Relaxed surfaces of ZrHfAl5Si (Imm2)

Miller indices refer to the conventional cell with roughly a = 4.0 Å, b = 4.0 Å, c = 17.0 Å. A slab's termination, or an adsorbate's site, needn't be the most stable one. Unless it was free, the lattice is the bulk crystal's, which may come from another functional.

A (114) slab (25 Al, 5 Hf, 5 Si and 5 Zr atoms), relaxed in r2SCAN with the first 8 atoms held:
40
Lattice="5.5812 0 0 -2.7834 10.2139 0 0 0 24.4439" pbc="T T F"
Hf -0.011 0.804 12.231
Al 1.386 3.341 12.22
Al 4.177 3.344 12.222
Al -0.007 5.825 12.174
Zr 2.783 5.914 12.232
Al -1.401 8.477 12.239
Si 1.39 8.49 12.247
Al 2.78 0.864 12.27
Al 2.737 3.958 7.338
Al -1.426 6.462 7.261
Al 1.359 6.463 7.276
Al -0.023 8.997 7.25
Al 1.421 1.302 7.644
Zr 2.78 8.988 7.612
Hf -0.042 3.901 7.654
Si 4.286 1.326 7.777
Al 1.388 4.899 9.824
Al 4.16 4.901 9.834
Al 2.77 7.31 9.769
Al 0.007 2.351 9.932
Hf 2.797 2.362 9.933
Zr -0.021 7.437 9.853
Si -1.415 9.992 9.921
Al 1.386 9.98 9.916
Zr 0.004 4.349 14.546
Al 2.791 4.354 14.53
Si -1.416 6.991 14.546
Al 1.373 6.973 14.535
Al 1.368 1.794 14.614
Al 4.164 1.798 14.621
Hf -0.02 9.491 14.611
Al 2.769 9.618 14.671
Si 1.49 5.482 16.692
Zr 2.732 2.811 16.822
Al -1.381 5.453 16.82
Hf 2.773 7.951 16.812
Al -0.074 2.686 17.11
Al 1.349 0.211 17.176
Al 4.137 0.208 17.17
Al -0.03 7.931 17.205

A (001) slab (10 Al, 2 Hf, 2 Si and 2 Zr atoms), relaxed in r2SCAN with the first 8 atoms held:
16
Lattice="3.944 0 0 0 3.9491 0 0 0 29.9581" pbc="T T F"
Al 1.972 0 11.746
Al 0 1.975 11.742
Al 1.972 1.975 13.798
Zr 0 0 13.904
Si 1.972 0 16.069
Al 0 1.975 16.054
Al 0 0 18.249
Hf 1.972 1.975 18.178
Al 1.972 0 7.534
Si 0 1.975 7.6
Al 1.972 1.975 9.643
Hf 0 0 9.66
Al 1.972 0 20.281
Al 0 1.975 20.285
Zr 1.972 1.975 22.257
Al 0 0 22.471

A (112) slab (20 Al, 4 Hf, 4 Si and 4 Zr atoms), relaxed in r2SCAN with the first 12 atoms held:
32
Lattice="5.5812 0 0 0.0036 8.9979 0 0 0 24.9901" pbc="T T F"
Al 1.39 6.825 10.843
Al 4.18 6.822 10.842
Hf 2.783 4.375 11.512
Al 5.574 4.442 11.534
Si 1.386 1.937 12.184
Al 4.177 1.923 12.179
Al 5.574 8.343 12.806
Zr 2.783 8.444 12.839
Al 1.386 5.956 13.495
Al 4.177 5.96 13.496
Hf 5.57 3.51 14.165
Al 2.78 3.577 14.187
Al 0.084 0.959 7.357
Zr 2.872 1.199 7.635
Al 1.425 7.657 8.009
Al 4.19 7.662 7.995
Al 2.759 5.279 8.666
Hf 5.549 5.294 8.94
Al 1.382 2.781 9.506
Si 4.153 2.797 9.553
Al 2.791 0.174 10.149
Zr 0.001 0.257 10.219
Al 1.355 1.078 14.719
Si 4.157 1.124 14.718
Zr 0.016 7.504 15.497
Al 2.793 7.363 15.726
Al 1.381 5.048 16.387
Al 4.166 5.041 16.36
Hf 2.751 2.606 16.703
Si 1.404 0.31 17.102
Al 5.55 2.726 17.07
Al 4.188 0.291 17.164

A (101) slab (30 Al, 6 Hf, 6 Si and 6 Zr atoms), relaxed in r2SCAN with the first 18 atoms held:
48
Lattice="7.8879 0 0 -1.972 8.7791 0 0 0 26.5437" pbc="T T F"
Al 0 5.439 11.348
Al 3.944 5.439 11.348
Al 1.972 7.434 11.808
Al 5.916 7.434 11.808
Al 1.972 0.657 12.271
Al 5.916 0.657 12.271
Al 0 2.856 12.778
Al 3.944 2.856 12.778
Hf 1.972 4.926 13.256
Hf 5.916 4.926 13.256
Al 0 6.993 13.733
Al 3.944 6.993 13.733
Zr 0 0.317 14.219
Zr 3.944 0.317 14.219
Si 1.972 2.427 14.706
Si 5.916 2.427 14.706
Al 0 4.551 15.196
Al 3.944 4.551 15.196
Al 0 6.586 7.539
Al 1.971 8.369 7.858
Al 5.906 8.362 7.855
Al 5.907 1.517 8.212
Al 1.976 1.621 8.398
Al 0.002 3.721 8.936
Al 3.949 3.682 8.972
Hf 1.985 5.843 9.441
Hf 5.904 5.844 9.438
Al 3.946 7.888 9.748
Al -0.005 7.931 9.883
Zr -0.029 1.188 10.374
Zr 3.97 1.164 10.384
Si 1.973 3.302 10.826
Si 5.912 3.307 10.819
Al 1.978 6.532 15.717
Al 5.912 6.529 15.717
Al -0.004 8.536 16.135
Al 3.946 8.526 16.122
Al 3.946 1.957 16.453
Al -0.003 2.018 16.622
Hf 2.009 4.029 17.1
Hf 5.879 4.04 17.104
Al 0.014 6.076 17.711
Al 3.93 6.107 17.758
Zr 5.908 8.227 18.035
Zr 1.978 8.267 18.044
Si 1.935 1.467 18.305
Si 5.956 1.459 18.295
Al 3.949 2.812 18.927
